Relaxed structures from a DFT study of these cases:
- W on Ga's site with added H near the interface of amorphous SiO2 on amorphous InGaZnO4 (model 2)
- W on Ga's site near the interface of amorphous SiO2 on amorphous InGaZnO4 (model 2)

They can include metastable forms and reference structures, such as a clean host or a free molecule. Learned potentials proposed many of the starting structures, and made any amorphous part.

A periodic cell (Ga19HIn20O150Si35WZn20, charge +4), relaxed in r2SCAN:
246
Lattice="11 0 0 0 11 0 0 0 26.7144" pbc="T T T"
In 8.274 5.641 0.017
O 6.988 1.312 0.127
O 1.315 6.963 0.109
In 0.006 9.041 0.073
O 3.609 9.152 0.161
Zn 10.681 3.446 0.617
O 7.297 3.794 0.563
O 6.65 6.817 0.718
Zn 5.831 0.046 0.947
O 6.778 9.399 0.899
O 9.648 10.54 0.873
Ga 2.549 10.575 1.123
Zn 2.818 7.694 1.22
O 9.917 7.877 1.439
Zn 2.347 2.635 1.697
Zn 0.04 6.299 1.693
O 3.896 6.278 1.777
O 1.531 9.162 1.817
O 4.193 0.129 1.858
O 1.007 4.229 1.967
O 9.754 2.507 2.09
O 9.124 5.374 2.051
O 1.509 0.919 2.158
In 8.519 9.237 2.22
Zn 10.489 0.673 2.255
In 5.722 6.678 2.597
In 7.967 3.485 2.667
O 3.389 3.346 3.099
O 1.202 6.778 3.237
In 2.766 5.326 3.281
O 6.626 2.087 3.412
O 7.512 7.711 3.369
Ga 4.559 10.301 3.526
O 9.031 10.862 3.495
O 6.832 5.142 3.629
Ga 1.607 8.557 3.632
In 0.093 3.476 3.709
Ga 8.593 6.119 3.701
O 3.54 8.765 3.717
O 6.384 10.257 3.729
Zn 4.807 2.437 3.987
Zn 1.943 0.768 4.125
Ga 7.423 0.711 4.383
O 4.452 6.287 4.433
O 3.834 0.67 4.542
O 9.309 4.172 4.462
O 0.947 9.999 4.612
O 0.47 1.788 4.758
Zn 10.195 0.215 5.105
Zn 6.901 8.775 5.052
O 1.615 4.679 5.207
O 9.473 6.758 5.245
Ga 5.816 5.251 5.321
Ga 3.788 7.769 5.47
O 8.677 1.412 5.601
O 4.702 3.712 5.646
O 1.876 7.821 5.648
O 6.646 6.921 5.964
O 5.024 9.117 5.994
In 0.404 6.328 6.141
O 8.274 9.668 6.119
O 6.185 1.002 6.232
Ga 2.895 3.697 6.204
In 9.174 3.277 6.45
O 7.257 4.477 6.38
Ga 1.17 9.498 6.48
In 4.312 0.158 6.59
Ga 8.222 6.155 6.602
O 2.711 1.885 6.702
O 0.032 10.956 6.926
Zn 6.249 2.82 6.97
O 4.106 6.691 7.053
Zn 7.872 0.421 7.239
Ga 0.982 1.436 7.373
O 2.714 9.975 7.398
O 10.965 2.953 7.512
O 9.713 5.277 7.462
Zn 5.703 7.793 7.46
O 10.932 8.345 7.467
Ga 9.139 8.888 7.5
O 2.741 4.212 8.012
O 8.009 2.32 8.055
O 1.183 6.208 8.23
O 8.267 7.329 8.162
Ga 3.075 6.093 8.39
O 5.265 3.435 8.545
Zn 0.774 4.284 8.62
Zn 3.346 2.343 8.725
O 4.499 0.662 8.817
O 8.481 10.113 8.765
O 5.455 8.658 9.099
O 1.604 1.414 9.171
Ga 9.22 5.943 9.185
Ga 0.715 7.874 9.234
In 3.648 9.727 9.27
O 7.011 5.311 9.404
O 2.678 7.762 9.642
Ga 8.465 2.742 9.76
O 4.254 5.711 9.896
W 5.632 4.399 10.019
In 7.154 9.069 10.129
O 0.514 9.585 10.078
Zn 9.824 10.579 10.113
O 9.339 4.358 10.201
O 10.318 7.074 10.153
O 9.72 1.519 10.351
H 7.359 6.473 10.45
Ga 0.498 1.963 10.496
O 6.801 2.814 10.706
O 3.983 3.011 10.677
O 0.996 3.795 10.696
In 5.019 1.176 10.869
O 7.666 7.154 11.092
O 6.441 10.775 11.129
Ga 3.625 7.103 11.255
O 3.618 10.526 11.299
Ga 2.648 3.909 11.582
O 8.764 9.594 11.554
Zn 10.404 4.612 11.841
In 1.557 10.124 11.781
O 5.705 4.79 11.912
O 0.921 1.117 12.067
O 5.14 7.851 12.118
O 2.873 5.652 12.219
In 9.667 7.834 12.167
O 2.523 8.22 12.36
Zn 6.902 3.379 12.738
O 10.705 6.209 12.807
In 7.504 10.806 12.827
In 6.62 6.458 12.868
Zn 1.37 6.913 13.245
In 4.129 9.387 13.227
O 5.973 1.826 13.278
O 2.602 3.295 13.298
O 0.175 9.082 13.274
O 8.063 4.763 13.432
O 10.31 3.479 13.564
O 8.921 0.771 13.822
O 8.131 7.625 13.775
In 0.885 2.094 13.874
O 2.339 10.445 13.891
O 5.666 10.507 14.114
In 3.425 4.944 14.244
Si 9.158 4.155 14.528
O 5.229 6.085 14.45
Si 0.988 9.788 14.504
Si 5.535 1.069 14.676
O 0.081 0.038 15.033
O 2.132 6.385 15.074
Si 9.443 0.038 15.155
O 4.059 1.482 15.178
O 8.248 3.091 15.341
Si 8.097 8.124 15.33
O 8.731 9.598 15.255
O 3.938 8.192 15.433
O 1.594 2.528 15.676
O 9.802 5.091 15.693
Si 5.212 7.162 15.693
O 6.512 8.083 15.716
O 1.302 8.775 15.706
O 6.549 1.279 15.913
Si 2.442 7.685 16.021
Si 3.099 2.377 16.139
O 3.838 3.932 16.148
Si 7.933 1.956 16.448
O 9.114 0.861 16.479
O 8.866 7.314 16.458
O 4.934 6.237 16.969
Si 9.355 5.888 17.053
Si 4.562 4.729 17.444
O 3.087 1.88 17.646
O 2.576 7.525 17.59
O 5.869 3.927 17.828
O 8.149 5.144 17.826
O 7.93 2.506 17.947
O 10.509 6.177 18.133
O 0.691 0.756 18.427
Si 7.35 3.905 18.49
O 3.557 4.782 18.669
Si 1.965 1.734 18.809
Si 2.566 7.901 19.181
O 1.365 3.156 19.276
O 9.823 9.758 19.292
O 2.973 9.437 19.434
Si 10.82 0.025 19.604
Si 10.825 6.531 19.702
O 1.111 7.5 19.721
O 2.864 1.057 19.97
O 3.631 7.013 19.985
O 7.34 3.903 20.091
Si 3.745 5.422 20.168
O 9.905 1.112 20.41
O 0.077 5.124 20.479
O 9.678 7.403 20.453
Si 2.543 10.573 20.52
Si 9.274 8.961 20.643
O 0.946 10.47 20.642
Si 1.21 3.974 20.666
O 5.203 5.191 20.746
O 7.69 9 21.03
O 2.595 4.733 21.055
Si 6.474 4.438 21.358
Si 9.372 0.557 21.846
O 0.931 2.87 21.819
O 9.812 9.947 21.881
O 7.752 0.493 21.973
O 3.202 10.446 21.96
O 7.358 5.468 22.203
O 5.906 3.228 22.267
Si 7.237 9.96 22.285
O 5.651 9.796 22.381
O 10.009 1.488 23.008
Si 4.395 10.572 23.008
Si 0.429 2.25 23.206
O 4.886 1.062 23.376
O 9.611 4.943 23.446
O 8.83 7.352 23.397
Si 8.243 5.836 23.492
Si 5.332 2.583 23.608
O 7.843 9.68 23.788
O 1.357 1.193 24.056
O 3.975 3.303 24.211
O 0.459 3.443 24.301
O 0.925 5.981 24.422
Si 8.88 8.601 24.415
O 3.846 9.89 24.365
Si 10.759 4.861 24.546
O 6.476 2.749 24.77
O 7.47 5.563 24.863
O 10.316 9.128 24.872
O 3.15 7.348 24.979
O 5.583 8.284 25.431
Si 4.01 8.669 25.378
Si 2.063 6.283 25.525
Si 1.169 1.246 25.666
Si 3.49 3.445 25.734
O 8.19 8.071 25.84
O 2.807 4.885 25.981
O 10.193 4.879 26.107
O 10.719 1.778 26.228
O 2.35 2.326 26.299
O 1.487 10.794 26.314
Si 6.377 2.792 26.383
Si 6.731 8.174 26.531
Zn 8.929 0.982 26.599
O 4.773 3.063 26.71

A periodic cell (Ga19HIn20O150Si35WZn20, charge +4), relaxed in r2SCAN:
246
Lattice="11 0 0 0 11 0 0 0 26.7144" pbc="T T T"
O 4.749 3.106 0
O 1.312 6.961 0.088
In 10.993 9.114 0.076
Zn 8.969 1.171 0.197
O 6.961 1.374 0.214
O 3.635 9.147 0.153
Zn 10.704 3.449 0.551
O 7.242 3.868 0.567
O 6.658 6.838 0.706
Zn 5.83 0.053 0.934
O 6.797 9.421 0.879
O 9.722 10.594 0.975
Ga 2.565 10.566 1.099
Zn 2.811 7.687 1.177
O 9.932 7.905 1.438
Zn 0.037 6.314 1.642
Zn 2.366 2.622 1.663
O 9.565 2.425 1.825
O 3.9 6.293 1.774
O 1.559 9.145 1.811
O 4.206 0.105 1.86
O 0.986 4.191 1.922
O 9.133 5.398 2.028
O 1.575 0.901 2.111
In 8.535 9.267 2.196
Zn 10.528 0.748 2.428
In 7.948 3.495 2.638
In 5.721 6.703 2.576
O 3.368 3.35 3.098
O 1.196 6.739 3.225
In 2.796 5.335 3.276
O 7.479 7.75 3.339
O 6.605 2.116 3.456
Ga 4.527 10.299 3.525
O 8.957 10.845 3.539
O 6.83 5.166 3.608
Ga 8.568 6.174 3.638
Ga 1.589 8.528 3.613
In 0.144 3.568 3.716
O 3.512 8.765 3.775
O 6.335 10.257 3.783
Zn 4.778 2.436 3.99
Zn 1.909 0.725 4.096
Ga 7.394 0.71 4.374
O 0.269 1.658 4.379
O 9.289 4.08 4.385
O 3.787 0.666 4.547
O 4.447 6.285 4.457
O 0.904 9.953 4.609
Zn 6.91 8.761 5.046
Zn 10.116 0.127 5.156
O 1.586 4.614 5.186
O 9.435 6.773 5.173
Ga 5.835 5.24 5.302
Ga 3.762 7.763 5.498
O 8.626 1.353 5.646
O 4.688 3.711 5.657
O 1.834 7.77 5.654
O 6.681 6.885 5.973
O 5.026 9.095 6.041
In 0.355 6.295 6.095
Ga 2.882 3.688 6.226
O 8.255 9.638 6.169
O 6.13 0.998 6.29
In 9.181 3.217 6.391
O 7.254 4.433 6.363
Ga 1.129 9.456 6.468
In 4.267 0.136 6.582
Ga 8.28 6.077 6.602
O 2.642 1.87 6.699
O 0.05 10.958 6.919
Zn 6.234 2.824 6.969
O 4.056 6.74 7.111
O 9.837 5.164 7.197
Zn 7.806 0.386 7.271
Zn 5.738 7.782 7.423
O 2.684 9.917 7.373
Ga 0.986 1.388 7.518
O 10.893 8.341 7.485
Ga 9.096 8.841 7.549
O 10.884 2.832 7.651
O 2.758 4.202 8.019
O 8.001 2.299 8.063
O 8.282 7.234 8.152
O 1.123 6.194 8.273
Ga 2.989 6.029 8.37
O 5.263 3.308 8.626
Zn 0.203 4.47 8.638
Zn 3.346 2.38 8.704
O 4.436 0.556 8.814
O 8.409 10.039 8.825
Ga 0.645 7.843 9.246
O 5.429 8.437 9.178
In 3.614 9.598 9.22
O 1.7 1.349 9.258
O 7.017 5.205 9.364
H 5.012 6.63 9.522
Ga 8.65 2.763 9.672
Ga 8.751 6.207 9.69
O 2.628 7.71 9.71
O 4.457 5.868 9.838
W 5.823 4.172 10.116
O 9.477 4.44 10.067
O 0.503 9.59 10.068
Zn 9.786 10.553 10.126
O 10.292 7.123 10.253
In 7.093 9.016 10.25
O 9.792 1.509 10.36
Ga 0.569 1.936 10.544
O 4.028 2.987 10.731
O 7.03 2.872 10.751
O 1.001 3.752 10.801
In 4.803 1.026 10.855
O 7.801 7.105 11.08
O 6.399 10.831 11.107
Ga 3.575 7.12 11.32
O 3.57 10.374 11.297
Ga 2.659 3.858 11.63
O 8.722 9.659 11.609
Zn 10.486 4.637 11.848
In 1.52 10.062 11.801
O 5.683 4.733 11.952
O 0.978 1.084 12.114
O 5.149 7.869 12.095
O 2.903 5.612 12.198
In 9.63 7.876 12.242
O 2.504 8.17 12.474
In 6.663 6.466 12.765
In 7.48 10.931 12.804
Zn 6.911 3.398 12.933
O 10.668 6.212 12.874
O 6.006 1.823 13.323
Zn 1.334 6.867 13.328
O 0.156 9.101 13.297
In 4.12 9.343 13.311
O 2.656 3.276 13.351
O 8.106 4.79 13.424
O 10.339 3.484 13.581
O 8.95 0.788 13.827
O 8.098 7.636 13.808
In 0.901 2.086 13.903
O 2.347 10.428 13.922
O 5.664 10.512 14.118
In 3.502 4.946 14.24
O 5.288 6.115 14.414
Si 9.192 4.175 14.535
Si 0.992 9.781 14.531
Si 5.54 1.056 14.716
O 0.093 0.029 15.069
O 2.177 6.343 15.104
Si 9.453 0.047 15.163
O 4.062 1.465 15.199
O 8.228 3.113 15.311
O 8.735 9.615 15.281
Si 8.092 8.146 15.354
O 3.954 8.181 15.417
O 1.599 2.518 15.708
O 9.82 5.087 15.719
Si 5.246 7.162 15.682
O 1.304 8.726 15.698
O 6.516 8.114 15.773
O 6.562 1.283 15.941
Si 2.466 7.663 16.033
O 3.868 3.919 16.145
Si 3.108 2.376 16.156
Si 7.948 1.983 16.445
O 9.135 0.898 16.472
O 8.886 7.325 16.458
O 4.944 6.222 16.937
Si 9.367 5.906 17.068
Si 4.575 4.725 17.446
O 2.618 7.54 17.599
O 3.111 1.889 17.664
O 5.884 3.934 17.845
O 8.15 5.178 17.838
O 7.966 2.544 17.937
O 10.528 6.191 18.138
O 0.707 0.761 18.424
Si 7.369 3.927 18.502
O 3.56 4.799 18.658
Si 1.975 1.743 18.816
Si 2.593 7.911 19.195
O 1.375 3.169 19.265
O 9.835 9.763 19.282
O 2.997 9.447 19.444
Si 10.831 0.029 19.599
Si 10.845 6.543 19.709
O 1.137 7.505 19.721
O 2.869 1.068 19.981
O 3.658 7.017 19.993
O 7.37 3.908 20.099
Si 3.757 5.424 20.165
O 9.914 1.117 20.398
O 0.09 5.132 20.478
O 9.698 7.415 20.453
Si 2.552 10.582 20.529
Si 9.284 8.972 20.639
O 0.956 10.467 20.633
Si 1.22 3.98 20.661
O 5.215 5.169 20.725
O 2.605 4.74 21.049
O 7.699 9.009 21.016
Si 6.496 4.45 21.36
Si 9.381 0.569 21.839
O 0.945 2.869 21.802
O 9.823 9.959 21.872
O 7.762 0.501 21.959
O 3.203 10.455 21.969
O 7.363 5.516 22.174
O 5.951 3.246 22.287
Si 7.245 9.968 22.272
O 5.656 9.813 22.36
O 10.022 1.503 22.991
Si 4.409 10.588 23.004
Si 0.442 2.259 23.196
O 4.899 1.08 23.362
O 9.609 4.95 23.412
O 8.862 7.367 23.388
Si 8.253 5.86 23.469
Si 5.352 2.596 23.615
O 7.843 9.677 23.771
O 1.381 1.206 24.031
O 3.991 3.325 24.195
O 0.475 3.469 24.27
O 0.921 6.009 24.383
Si 8.896 8.619 24.406
O 3.869 9.908 24.365
Si 10.761 4.881 24.51
O 6.471 2.747 24.798
O 7.469 5.582 24.831
O 10.33 9.144 24.867
O 3.153 7.363 24.962
O 5.599 8.287 25.411
Si 4.027 8.675 25.363
Si 2.054 6.298 25.494
Si 1.193 1.239 25.644
Si 3.485 3.462 25.711
O 8.206 8.079 25.829
O 2.788 4.896 25.949
O 10.194 4.907 26.071
O 10.768 1.789 26.196
O 2.376 2.321 26.27
O 1.518 10.778 26.276
Si 6.352 2.824 26.409
Si 6.746 8.193 26.515
In 8.272 5.654 26.699

A periodic cell (Ga19HIn20O150Si35WZn20), relaxed in r2SCAN:
246
Lattice="11 0 0 0 11 0 0 0 26.7144" pbc="T T T"
O 6.985 1.433 0.135
In 8.42 5.789 0.116
O 3.512 9.017 0.142
In 10.979 8.998 0.054
Zn 9.024 1.117 0.221
O 7.248 3.937 0.536
Zn 10.722 3.479 0.598
O 6.705 6.897 0.741
O 6.778 9.469 0.902
Zn 5.893 0.166 0.978
O 9.73 10.5 0.99
Ga 2.537 10.485 1.086
Zn 2.651 7.527 1.235
O 9.704 7.745 1.256
Zn 2.351 2.517 1.698
O 3.946 6.207 1.69
O 4.219 0.022 1.779
O 9.541 2.363 1.778
O 1.427 9.144 1.801
O 1.025 4.037 1.985
O 1.609 0.816 2.132
O 9.08 5.281 2.103
In 8.469 9.178 2.26
Zn 10.553 0.683 2.438
Zn 10.689 6.538 2.367
In 7.89 3.391 2.574
In 5.708 6.63 2.588
O 3.529 3.284 2.947
O 1.474 6.805 2.948
In 2.824 5.202 3.175
O 6.611 1.937 3.351
Ga 4.556 10.215 3.442
O 7.454 7.592 3.463
O 8.946 10.754 3.549
O 6.734 5.024 3.637
Ga 1.627 8.562 3.629
O 3.531 8.707 3.692
O 6.355 10.121 3.741
In 0.056 3.575 3.763
Ga 8.479 5.933 3.834
Zn 4.815 2.34 3.963
Zn 1.917 0.777 4.208
O 0.175 1.606 4.258
Ga 7.366 0.589 4.409
O 9.138 4.012 4.393
O 4.417 6.204 4.444
O 10.042 6.715 4.419
O 3.846 0.586 4.467
O 0.92 9.981 4.62
Zn 10.11 0.07 5.145
O 1.553 4.594 5.056
Zn 6.845 8.623 5.116
Ga 5.737 5.107 5.325
Ga 3.706 7.661 5.462
O 4.6 3.573 5.594
O 1.794 7.759 5.565
O 8.618 1.266 5.661
O 4.993 8.96 5.98
Ga 2.775 3.568 6.095
In 0.251 6.297 6.087
O 8.251 9.477 6.141
O 6.17 0.837 6.188
O 6.62 6.68 6.186
O 2.42 1.745 6.349
In 9.07 3.164 6.391
O 7.098 4.198 6.377
In 4.264 0.046 6.5
Ga 1.082 9.443 6.47
O 10.982 10.932 6.944
Zn 6.17 2.587 7.024
O 9.595 5.23 7.111
O 3.935 6.648 7.097
Zn 7.847 0.294 7.292
Ga 7.798 5.728 7.284
O 2.664 9.909 7.313
Ga 0.918 1.414 7.439
O 10.861 2.91 7.478
Zn 5.532 7.736 7.53
O 10.851 8.287 7.455
Ga 9.022 8.73 7.59
O 2.659 4.072 7.865
O 7.953 2.224 8.117
O 1.026 6.124 8.233
Ga 2.873 5.898 8.347
O 8.198 7.243 8.4
O 5.266 3.561 8.461
O 4.466 0.765 8.628
Zn 0.055 4.455 8.623
Zn 3.324 2.446 8.759
O 8.389 10.034 8.799
O 5.427 8.836 9.048
O 1.679 1.413 9.148
H 5.572 6.193 9.071
O 7.313 4.944 9.204
Ga 0.681 7.85 9.24
In 3.52 9.751 9.206
O 2.615 7.757 9.625
Ga 8.569 2.724 9.763
W 5.558 4.671 9.813
Ga 8.824 6.157 9.874
O 3.78 5.482 10.011
O 0.597 9.624 10.008
Zn 9.885 10.55 9.958
O 9.896 1.503 10.194
O 9.576 4.38 10.156
O 10.355 7.151 10.294
In 7.061 8.944 10.31
Ga 0.624 2.026 10.502
In 5.15 1.157 10.628
O 4.154 3.055 10.635
O 1.117 3.818 10.8
O 7.284 2.203 11.052
O 3.543 10.686 11.125
O 7.878 7.09 11.189
Ga 3.567 7.162 11.225
Ga 2.831 4.059 11.523
O 8.812 9.755 11.512
O 6.154 10.52 11.48
O 5.968 4.769 11.637
In 1.567 10.172 11.782
Zn 10.669 4.709 11.908
O 5.244 7.796 11.889
O 0.894 1.144 12.078
O 2.901 5.777 12.345
In 9.686 7.981 12.278
In 7.778 0.454 12.359
O 2.684 8.379 12.387
Zn 6.951 3.365 12.69
In 6.709 6.469 12.829
O 10.782 6.323 12.883
In 4.434 9.64 12.853
O 2.75 3.368 13.254
Zn 1.431 7.118 13.296
O 6.167 1.808 13.445
O 0.303 9.106 13.374
O 8.061 4.755 13.492
O 10.377 3.53 13.605
In 1.032 2.16 13.835
O 2.407 10.619 13.839
O 9.032 0.824 13.857
O 8.2 7.611 13.858
In 3.408 5.045 14.295
O 5.549 10.479 14.34
O 5.29 6.176 14.431
Si 1.142 9.924 14.54
Si 9.191 4.159 14.55
Si 5.611 1.024 14.774
O 0.17 0.119 15.08
O 2.151 6.504 15.148
Si 9.528 0.064 15.162
O 4.16 1.611 15.224
O 8.909 9.593 15.323
O 8.315 3.096 15.41
Si 8.179 8.171 15.377
O 4.039 8.22 15.594
O 1.683 2.681 15.654
O 9.821 5.111 15.723
Si 5.311 7.22 15.712
O 6.61 8.136 15.8
O 1.483 8.96 15.787
O 6.592 1.264 16.057
Si 3.175 2.474 16.14
Si 2.54 7.785 16.086
O 3.908 4.025 16.195
O 9.175 0.859 16.513
Si 7.991 1.948 16.496
O 8.923 7.348 16.536
O 5.112 6.255 16.995
Si 9.393 5.908 17.075
Si 4.656 4.787 17.473
O 3.114 1.941 17.643
O 2.594 7.546 17.666
O 5.909 3.927 17.928
O 8.197 5.168 17.881
O 8.01 2.526 18.001
O 10.564 6.168 18.161
O 0.723 0.79 18.407
Si 7.412 3.917 18.535
O 3.611 4.87 18.673
Si 1.99 1.778 18.786
Si 2.579 7.933 19.238
O 1.382 3.199 19.253
O 9.862 9.77 19.254
O 2.995 9.468 19.5
Si 10.837 0.055 19.566
Si 10.851 6.552 19.719
O 1.117 7.548 19.781
O 2.879 1.099 19.96
O 7.41 3.946 20.144
O 3.626 7.05 20.077
Si 3.779 5.455 20.186
O 9.897 1.135 20.346
O 9.672 7.423 20.431
O 0.121 5.155 20.512
Si 2.548 10.632 20.546
Si 9.275 8.987 20.599
O 0.949 10.53 20.635
Si 1.242 3.987 20.664
O 5.245 5.227 20.743
O 7.682 9.046 20.952
O 2.64 4.721 21.055
Si 6.496 4.46 21.387
Si 9.368 0.588 21.79
O 0.958 2.846 21.772
O 9.805 9.978 21.828
O 7.746 0.534 21.879
O 3.179 10.537 21.999
O 5.891 3.223 22.232
Si 7.219 10.007 22.21
O 7.306 5.49 22.294
O 5.627 9.865 22.299
O 10.013 1.51 22.942
Si 4.4 10.612 23.031
Si 0.443 2.249 23.177
O 4.912 1.091 23.411
O 9.602 4.982 23.404
O 8.809 7.407 23.368
Si 8.252 5.886 23.543
Si 5.332 2.628 23.611
O 7.825 9.733 23.696
O 1.371 1.197 24.008
O 3.969 3.359 24.163
O 0.462 3.468 24.218
O 0.928 5.993 24.27
Si 8.856 8.674 24.379
O 3.884 9.902 24.375
Si 10.766 4.881 24.497
O 6.484 2.84 24.742
O 3.203 7.337 24.785
O 10.297 9.18 24.829
O 7.565 5.649 24.953
Si 2.048 6.358 25.381
O 5.57 8.297 25.443
Si 3.99 8.639 25.367
Si 1.208 1.241 25.638
Si 3.468 3.508 25.696
O 8.146 8.203 25.785
O 2.753 4.943 25.893
O 10.232 4.888 26.047
O 10.787 1.801 26.179
O 2.387 2.339 26.222
O 1.538 10.782 26.241
Si 6.38 2.903 26.366
Si 6.724 8.24 26.543
O 4.767 3.164 26.649
O 1.296 7.128 26.586

A periodic cell (Ga19HIn20O150Si35WZn20, charge +3, net moment 1 μB), relaxed in r2SCAN:
246
Lattice="11 0 0 0 11 0 0 0 26.7144" pbc="T T T"
In 8.292 5.659 0.012
O 1.326 6.954 0.085
O 3.628 9.138 0.142
In 10.997 9.107 0.07
Zn 8.972 1.152 0.207
O 6.966 1.371 0.199
Zn 10.694 3.435 0.574
O 7.236 3.873 0.566
O 6.677 6.846 0.709
O 6.811 9.423 0.888
Zn 5.854 0.063 0.966
O 9.738 10.579 0.986
Ga 2.569 10.561 1.087
Zn 2.819 7.683 1.19
O 9.914 7.87 1.389
Zn 0.043 6.303 1.647
Zn 2.341 2.623 1.673
O 4.211 0.096 1.85
O 9.53 2.403 1.8
O 3.925 6.287 1.751
O 1.552 9.142 1.797
O 0.966 4.18 1.942
O 9.141 5.373 2.046
O 1.585 0.892 2.087
In 8.551 9.248 2.213
Zn 10.523 0.761 2.444
In 7.944 3.478 2.644
In 5.742 6.702 2.582
O 3.364 3.35 3.091
O 1.213 6.746 3.205
In 2.808 5.339 3.256
O 6.596 2.096 3.438
O 7.524 7.722 3.363
Ga 4.53 10.287 3.518
O 8.94 10.849 3.537
O 6.83 5.149 3.618
Ga 1.602 8.532 3.608
Ga 8.585 6.121 3.679
O 3.525 8.746 3.73
In 0.17 3.596 3.791
O 6.338 10.244 3.767
Zn 4.773 2.425 3.976
Zn 1.915 0.717 4.076
O 0.258 1.637 4.316
Ga 7.375 0.709 4.402
O 9.29 4.103 4.422
O 4.449 6.279 4.428
O 3.792 0.659 4.532
O 0.916 9.956 4.598
Zn 10.093 0.118 5.146
Zn 6.897 8.772 5.056
O 1.596 4.638 5.197
O 9.456 6.71 5.242
Ga 5.81 5.24 5.308
Ga 3.778 7.753 5.477
O 8.637 1.388 5.642
O 4.691 3.698 5.646
O 1.866 7.792 5.649
O 6.632 6.913 5.965
O 5.003 9.1 6.021
O 8.29 9.649 6.123
O 6.154 0.988 6.246
Ga 2.89 3.672 6.209
In 0.383 6.322 6.168
In 9.142 3.255 6.444
O 7.242 4.462 6.37
Ga 1.157 9.47 6.463
In 4.279 0.141 6.579
Ga 8.206 6.138 6.605
O 2.651 1.859 6.668
O 0.028 10.949 6.898
Zn 6.227 2.81 6.973
O 4.092 6.666 7.059
Zn 7.836 0.409 7.266
Ga 0.977 1.387 7.444
O 10.986 2.931 7.429
O 2.674 9.981 7.404
O 9.688 5.243 7.481
Zn 5.688 7.778 7.47
O 10.921 8.334 7.476
Ga 9.122 8.869 7.524
O 2.727 4.188 8.014
O 7.988 2.318 8.075
O 1.167 6.184 8.247
O 8.252 7.309 8.167
Ga 3.059 6.078 8.401
O 5.262 3.439 8.555
Zn 0.742 4.257 8.601
Zn 3.335 2.35 8.736
O 4.465 0.669 8.806
O 8.458 10.105 8.777
O 5.437 8.649 9.11
O 1.591 1.415 9.214
Ga 9.204 5.927 9.198
Ga 0.702 7.863 9.247
In 3.628 9.718 9.268
O 7.005 5.31 9.423
O 2.661 7.747 9.649
Ga 8.447 2.738 9.777
O 4.247 5.708 9.904
W 5.622 4.4 10.033
O 0.496 9.577 10.089
Zn 9.805 10.569 10.126
O 9.329 4.346 10.224
O 10.301 7.065 10.164
In 7.129 9.067 10.154
O 9.705 1.512 10.36
Ga 0.476 1.968 10.54
H 7.357 6.471 10.467
O 6.786 2.816 10.725
O 3.97 3.02 10.684
O 0.98 3.796 10.707
In 5.002 1.174 10.848
O 7.665 7.152 11.111
O 6.433 10.786 11.139
Ga 3.62 7.112 11.26
O 3.61 10.53 11.303
Ga 2.635 3.918 11.589
O 8.753 9.598 11.575
In 1.548 10.123 11.787
Zn 10.402 4.622 11.854
O 5.697 4.795 11.93
O 0.907 1.112 12.099
O 5.141 7.856 12.122
O 2.868 5.661 12.229
In 9.667 7.84 12.177
O 2.525 8.229 12.372
Zn 6.901 3.389 12.744
O 10.704 6.214 12.826
In 7.505 10.842 12.833
In 6.62 6.467 12.88
In 4.14 9.412 13.216
O 6.026 1.824 13.324
O 2.599 3.304 13.308
Zn 1.369 6.924 13.254
O 0.18 9.084 13.301
O 8.059 4.766 13.459
O 10.307 3.479 13.582
O 8.938 0.769 13.848
O 8.136 7.627 13.796
In 0.889 2.102 13.897
O 2.349 10.453 13.908
O 5.676 10.508 14.143
In 3.437 4.957 14.242
Si 9.157 4.153 14.546
O 5.238 6.1 14.47
Si 1.002 9.794 14.522
Si 5.558 1.068 14.706
O 0.097 0.042 15.062
O 2.14 6.391 15.088
Si 9.459 0.036 15.178
O 4.079 1.496 15.186
Si 8.105 8.128 15.346
O 8.758 9.593 15.294
O 8.255 3.091 15.373
O 3.947 8.199 15.463
O 1.612 2.543 15.696
O 9.813 5.088 15.706
Si 5.223 7.177 15.711
O 6.522 8.099 15.742
O 1.315 8.784 15.729
O 6.557 1.27 15.959
Si 2.452 7.689 16.035
Si 3.12 2.392 16.145
O 3.861 3.944 16.155
O 9.129 0.86 16.503
Si 7.945 1.952 16.474
O 8.864 7.308 16.477
O 4.96 6.248 16.991
Si 9.373 5.889 17.062
Si 4.586 4.738 17.45
O 3.117 1.886 17.65
O 2.581 7.518 17.606
O 5.893 3.936 17.838
O 8.183 5.141 17.856
O 7.947 2.502 17.975
O 10.539 6.189 18.128
O 0.713 0.759 18.413
Si 7.371 3.905 18.508
O 3.578 4.783 18.674
Si 1.983 1.741 18.8
Si 2.581 7.901 19.193
O 1.38 3.164 19.258
O 9.845 9.757 19.269
O 2.99 9.438 19.44
Si 10.835 0.028 19.585
Si 10.841 6.535 19.701
O 1.13 7.5 19.743
O 2.876 1.063 19.965
O 3.651 7.014 19.993
O 7.356 3.908 20.107
Si 3.757 5.422 20.173
O 9.914 1.114 20.381
O 9.687 7.407 20.439
O 0.082 5.121 20.469
Si 2.554 10.581 20.519
Si 9.285 8.967 20.623
O 0.957 10.474 20.628
Si 1.218 3.973 20.654
O 5.208 5.18 20.758
O 2.597 4.739 21.05
O 7.699 9.009 20.995
Si 6.49 4.446 21.373
Si 9.381 0.566 21.822
O 0.943 2.858 21.791
O 7.761 0.501 21.935
O 9.822 9.955 21.856
O 3.207 10.461 21.959
O 7.361 5.5 22.197
O 5.943 3.231 22.283
O 5.657 9.811 22.339
Si 7.246 9.968 22.254
O 10.018 1.499 22.976
Si 4.412 10.579 22.998
Si 0.44 2.252 23.189
O 4.908 1.066 23.372
O 9.618 4.957 23.417
O 8.856 7.372 23.379
Si 8.259 5.861 23.483
Si 5.352 2.586 23.619
O 7.847 9.684 23.75
O 1.376 1.198 24.021
O 3.988 3.312 24.191
O 0.475 3.463 24.258
O 3.87 9.883 24.346
O 0.931 5.999 24.386
Si 8.896 8.627 24.396
Si 10.768 4.874 24.518
O 6.476 2.754 24.793
O 7.49 5.589 24.853
O 10.332 9.148 24.854
O 3.169 7.344 24.953
O 5.606 8.289 25.416
Si 4.031 8.662 25.361
Si 2.066 6.289 25.497
Si 1.192 1.231 25.638
Si 3.486 3.448 25.712
O 8.205 8.101 25.815
O 2.795 4.884 25.948
O 10.204 4.894 26.076
O 10.768 1.783 26.189
O 2.375 2.312 26.258
O 1.523 10.768 26.257
Si 6.358 2.824 26.407
Si 6.756 8.201 26.52
O 4.752 3.093 26.708
